Relaxed structures: P-3m1 CaCd2P2(10-11) on I-42d AgAlSe2(110)

4 cells of CaCd2P2(10-11) on 3 of AgAlSe2(110), with [11-2-3] along [1-10]; the film is strained by +3.2% and −1.5% in the plane and −0.4% along its normal. The learned potential PET-MAD placed the film on the substrate, for up to three pairs of terminations. DFT then relaxed up to 6 Å on each side of the interface, with the rest of the substrate held and the rest of the film rigid, and the same atoms of each slab alone.

The interface (27 Ag, 27 Al, 28 Ca, 56 Cd, 56 P and 54 Se atoms), relaxed in r2SCAN+rVV10:
248
Lattice="5.186 6.6733 0 -15.4736 6.6733 0 0 0 53.76" pbc="T T F"
Se 0.319 2.667 6.717
Se -8.268 9.34 6.717
Se -1.382 9.34 6.717
Se -11.172 5.794 7.389
Se -4.285 5.794 7.389
Se 2.602 5.794 7.389
Ag -0.283 0.434 7.827
Ag -8.87 7.108 7.827
Ag -1.983 7.108 7.827
Al -4.797 3.531 7.866
Al 2.09 3.531 7.866
Al -6.497 10.205 7.866
Ag -7.41 3.204 9.128
Ag -0.524 3.204 9.128
Ag -9.111 9.877 9.128
Se -3.205 2.456 9.254
Se -11.792 9.13 9.254
Se -4.906 9.13 9.254
Al -12.052 6.742 9.374
Al -5.165 6.742 9.374
Al 1.721 6.742 9.374
Se -7.397 5.883 9.599
Se -0.511 5.883 9.599
Se -9.098 12.556 9.599
Se -10.882 5.981 11.343
Se -3.995 5.981 11.343
Se 2.892 5.981 11.343
Ag -4.302 3.347 11.502
Ag 2.584 3.347 11.502
Al -8.601 6.665 11.504
Al -1.714 6.665 11.504
Al 5.172 6.665 11.504
Ag -6.003 10.02 11.502
Se 0.114 2.384 11.618
Se -8.473 9.058 11.618
Se -1.586 9.058 11.618
Se -7.608 5.718 13.451
Se -0.722 5.717 13.451
Se -9.309 12.391 13.451
Al -7.737 3.337 13.606
Al -0.85 3.337 13.606
Ag -12.03 6.673 13.606
Ag -5.144 6.673 13.606
Ag 1.743 6.673 13.606
Al -9.437 10.01 13.606
Se -3.126 2.624 13.76
Se -11.713 9.297 13.76
Se -4.826 9.297 13.76
Se 0.318 2.624 15.564
Se -8.269 9.297 15.564
Se -1.383 9.297 15.564
Ag 0 0 15.718
Al -4.293 3.337 15.718
Al 2.593 3.337 15.718
Ag -8.587 6.673 15.718
Ag -1.7 6.673 15.718
Al -5.994 10.01 15.718
Se -11.052 5.718 15.872
Se -4.165 5.718 15.872
Se 2.722 5.717 15.872
Se -3.315 2.381 17.677
Se -11.902 9.054 17.677
Se -5.015 9.054 17.677
Ag -7.737 3.337 17.831
Ag -0.85 3.337 17.831
Al -12.03 6.673 17.831
Al -5.144 6.673 17.831
Al 1.743 6.673 17.831
Ag -9.437 10.01 17.831
Se -7.419 5.961 17.985
Se -0.533 5.961 17.985
Se -9.12 12.634 17.985
Se -10.735 5.784 19.591
Se -3.875 5.859 19.706
Se 2.837 6.018 19.87
Al -8.575 6.723 19.907
Al 5.147 6.667 19.945
Ag 2.54 3.391 19.961
Al -1.634 6.666 20.023
Se -8.308 9.08 19.962
Se 0.055 2.407 20.085
Se -1.488 9.072 20.081
Ag -5.788 9.801 20.12
Ag -4.136 3.217 20.159
Ag -5.256 6.937 21.576
Ag -12.144 5.997 21.725
Se -11.519 8.752 21.779
Al -7.62 3.565 21.948
Se -7.646 5.935 21.926
Al -9.402 9.879 21.899
Se -9.466 12.258 21.929
Al -0.921 3.301 22.117
Se -0.75 5.741 22.099
Ag 1.752 6.756 22.273
Se -4.618 9.391 22.376
Se -3.174 2.722 22.624
Al 2.353 3.068 23.122
Se 0.35 2.013 23.664
Se -10.825 5.936 23.946
Se -8.177 9.259 23.902
Se -6.409 3.135 23.952
Se -4.348 6.413 24.03
Se 2.691 5.053 24.154
Al -5.963 10.296 24.186
Ag -1.845 7.171 24.323
Al -4.181 4.151 24.397
Ag -10.165 11.628 24.501
Ag -8.194 6.439 24.678
Cd -8.172 3.703 26.049
Cd -0.437 0.752 26.169
Cd -12.141 5.847 26.188
Cd 0.612 8.466 26.425
P -5.524 10.002 26.538
P -3.518 4.207 26.774
Ca -4.57 7.142 26.81
P -1.833 8.118 26.834
P -9.346 11.912 26.795
P 2.307 6.745 26.878
Ca -8.451 9.033 26.901
Ca -12.29 10.661 26.982
Ca -0.573 5.47 27.076
P -7.356 6.111 27.051
P 0.459 2.898 27.418
P -11.121 7.979 27.366
Cd -5.887 4.117 27.95
Cd -9.747 5.856 27.969
Cd -2.02 2.414 28.077
Cd -13.562 7.599 28.151
Cd -5.743 9.645 29.215
Cd -9.637 11.386 29.314
Cd 1.975 6.361 29.373
Cd -1.94 7.929 29.368
P -4.43 7.504 29.94
P -8.217 9.271 29.932
P -0.52 5.867 30.002
P -12.097 10.942 30.001
Ca -7.189 6.46 30.221
Ca 0.567 3.122 30.316
Ca -11.011 8.154 30.276
Ca -3.308 4.771 30.359
P -6.09 3.65 30.489
P -9.964 5.266 30.493
P -2.227 2.048 30.64
P -13.812 6.999 30.638
Cd 4.36 6.571 31.258
Cd 0.492 8.239 31.258
Cd -3.377 9.907 31.258
Cd -7.245 11.576 31.258
Cd -0.676 5.54 32.542
Cd -4.545 7.208 32.542
Cd -8.413 8.876 32.542
Cd -12.281 10.544 32.542
P 0.717 3.438 33.235
P -3.151 5.107 33.235
P -7.02 6.775 33.235
P -10.888 8.443 33.235
Ca -2.073 2.316 33.532
Ca -5.941 3.985 33.532
Ca -9.81 5.653 33.532
Ca -13.678 7.321 33.532
P 4.193 6.199 33.829
P 0.324 7.867 33.829
P -3.544 9.536 33.829
P -7.413 11.204 33.829
Cd 1.716 5.766 34.521
Cd -2.152 7.435 34.521
Cd -6.021 9.103 34.521
Cd -9.889 10.771 34.521
Cd 0.548 3.067 35.805
Cd -3.32 4.735 35.805
Cd -7.189 6.404 35.805
Cd -11.057 8.072 35.805
P -1.927 2.634 36.498
P -5.795 4.302 36.498
P -9.664 5.971 36.498
P -13.532 7.639 36.498
Ca 4.338 6.517 36.795
Ca 0.469 8.185 36.795
Ca -3.399 9.854 36.795
Ca -7.268 11.522 36.795
P 1.549 5.395 37.092
P -2.32 7.063 37.092
P -6.188 8.731 37.092
P -10.056 10.4 37.092
Cd -0.928 4.962 37.784
Cd -4.796 6.63 37.784
Cd -8.664 8.299 37.784
Cd -12.533 9.967 37.784
Cd -2.096 2.263 39.068
Cd -5.964 3.931 39.068
Cd -9.832 5.599 39.068
Cd -13.701 7.268 39.068
P 4.484 6.835 39.761
P 0.615 8.503 39.761
P -3.253 10.171 39.761
P -7.122 11.84 39.761
Ca 1.694 5.713 40.059
Ca -2.175 7.381 40.059
Ca -6.043 9.049 40.059
Ca -9.912 10.718 40.059
P -1.095 4.59 40.355
P -4.964 6.259 40.355
P -8.832 7.927 40.355
P -12.7 9.595 40.355
Cd 0.297 2.489 41.047
Cd -3.571 4.158 41.047
Cd -7.44 5.826 41.047
Cd -11.308 7.494 41.047
Cd 4.315 6.463 42.331
Cd 0.447 8.132 42.331
Cd -3.422 9.8 42.331
Cd -7.29 11.468 42.331
P 1.836 6.036 42.983
P -2.033 7.705 42.983
P -5.901 9.373 42.983
P -9.77 11.041 42.983
Ca -0.963 4.883 43.302
Ca -4.831 6.551 43.302
Ca -8.7 8.22 43.302
Ca -12.568 9.888 43.302
P 0.12 2.082 43.598
P -3.748 3.75 43.598
P -7.617 5.418 43.598
P -11.485 7.087 43.598
Cd -2.364 1.641 44.358
Cd -6.232 3.309 44.358
Cd -10.101 4.978 44.358
Cd -13.969 6.646 44.358
Cd 1.57 5.436 45.463
Cd -2.299 7.104 45.463
Cd -6.167 8.773 45.463
Cd -10.036 10.441 45.463
P -0.821 5.214 46.394
P -4.689 6.883 46.394
P -8.557 8.551 46.394
P -12.426 10.219 46.394
Ca 0.27 2.436 46.508
Ca -3.598 4.104 46.508
Ca -7.467 5.773 46.508
Ca -11.335 7.441 46.508
P -2.488 1.367 46.935
P -6.356 3.035 46.935
P -10.225 4.704 46.935
P -14.093 6.372 46.935
Cd 4.065 5.893 47.071
Cd 0.197 7.561 47.071
Cd -3.671 9.23 47.071
Cd -7.54 10.898 47.071

The strained slab of P-3m1 CaCd2P2(10-11) alone (28 Ca, 56 Cd and 56 P atoms), relaxed in r2SCAN+rVV10:
140
Lattice="5.186 6.6733 0 -15.4736 6.6733 0 0 0 33.6" pbc="T T F"
Cd -0.58 0.454 6.503
Cd -4.448 2.122 6.503
Cd -8.316 3.79 6.503
Cd -12.185 5.459 6.503
P 2.101 6.638 6.647
P -1.767 8.306 6.647
P -5.636 9.975 6.647
P -9.504 11.643 6.647
Ca -0.657 5.573 7.079
Ca -4.525 7.242 7.079
Ca -8.394 8.91 7.079
Ca -12.262 10.578 7.079
P 0.43 2.787 7.17
P -3.439 4.456 7.17
P -7.307 6.124 7.17
P -11.176 7.792 7.17
Cd -1.953 2.583 8.128
Cd -5.821 4.251 8.128
Cd -9.69 5.919 8.128
Cd -13.558 7.588 8.128
Cd 1.988 6.38 9.233
Cd -1.881 8.049 9.233
Cd -5.749 9.717 9.233
Cd -9.618 11.385 9.233
P -0.501 5.928 9.982
P -4.37 7.596 9.982
P -8.238 9.265 9.982
P -12.107 10.933 9.982
Ca 0.583 3.136 10.291
Ca -3.286 4.804 10.291
Ca -7.154 6.473 10.291
Ca -11.023 8.141 10.291
P -2.214 1.985 10.606
P -6.083 3.653 10.606
P -9.951 5.322 10.606
P -13.82 6.99 10.606
Cd 4.36 6.559 11.263
Cd 0.492 8.228 11.263
Cd -3.377 9.896 11.263
Cd -7.245 11.564 11.263
Cd -0.676 5.528 12.547
Cd -4.545 7.197 12.547
Cd -8.413 8.865 12.547
Cd -12.282 10.533 12.547
P 0.717 3.427 13.241
P -3.152 5.095 13.241
P -7.02 6.764 13.241
P -10.889 8.432 13.241
Ca -2.073 2.305 13.538
Ca -5.941 3.973 13.538
Ca -9.81 5.642 13.538
Ca -13.678 7.31 13.538
P 4.193 6.188 13.835
P 0.324 7.856 13.835
P -3.544 9.524 13.835
P -7.413 11.193 13.835
Cd 1.716 5.755 14.527
Cd -2.152 7.423 14.527
Cd -6.021 9.092 14.527
Cd -9.889 10.76 14.527
Cd 0.548 3.055 15.81
Cd -3.32 4.724 15.81
Cd -7.189 6.392 15.81
Cd -11.057 8.06 15.81
P -1.927 2.623 16.504
P -5.796 4.291 16.504
P -9.664 5.959 16.504
P -13.532 7.628 16.504
Ca 4.337 6.506 16.801
Ca 0.469 8.174 16.801
Ca -3.399 9.842 16.801
Ca -7.268 11.511 16.801
P 1.549 5.383 17.098
P -2.32 7.052 17.098
P -6.188 8.72 17.098
P -10.057 10.388 17.098
Cd -0.928 4.951 17.79
Cd -4.796 6.619 17.79
Cd -8.665 8.287 17.79
Cd -12.533 9.956 17.79
Cd -2.096 2.251 19.073
Cd -5.964 3.92 19.073
Cd -9.833 5.588 19.073
Cd -13.701 7.256 19.073
P 4.483 6.823 19.767
P 0.615 8.492 19.767
P -3.253 10.16 19.767
P -7.122 11.828 19.767
Ca 1.694 5.701 20.064
Ca -2.175 7.37 20.064
Ca -6.043 9.038 20.064
Ca -9.912 10.706 20.064
P -1.095 4.579 20.361
P -4.964 6.247 20.361
P -8.832 7.916 20.361
P -12.701 9.584 20.361
Cd 0.297 2.478 21.053
Cd -3.572 4.146 21.053
Cd -7.44 5.815 21.053
Cd -11.309 7.483 21.053
Cd 4.315 6.452 22.337
Cd 0.446 8.12 22.337
Cd -3.422 9.789 22.337
Cd -7.291 11.457 22.337
P 1.835 6.025 22.989
P -2.033 7.693 22.989
P -5.901 9.362 22.989
P -9.77 11.03 22.989
Ca -0.963 4.871 23.308
Ca -4.831 6.54 23.308
Ca -8.7 8.208 23.308
Ca -12.568 9.876 23.308
P 0.12 2.07 23.603
P -3.748 3.739 23.603
P -7.617 5.407 23.603
P -11.485 7.075 23.603
Cd -2.364 1.63 24.364
Cd -6.233 3.298 24.364
Cd -10.101 4.966 24.364
Cd -13.97 6.635 24.364
Cd 1.569 5.425 25.468
Cd -2.299 7.093 25.468
Cd -6.167 8.761 25.468
Cd -10.036 10.43 25.468
P -0.821 5.203 26.4
P -4.689 6.871 26.4
P -8.558 8.54 26.4
P -12.426 10.208 26.4
Ca 0.27 2.425 26.513
Ca -3.599 4.093 26.513
Ca -7.467 5.761 26.513
Ca -11.335 7.43 26.513
P -2.488 1.356 26.94
P -6.357 3.024 26.94
P -10.225 4.692 26.94
P -14.093 6.361 26.94
Cd 4.065 5.882 27.076
Cd 0.197 7.55 27.076
Cd -3.672 9.218 27.076
Cd -7.54 10.887 27.076
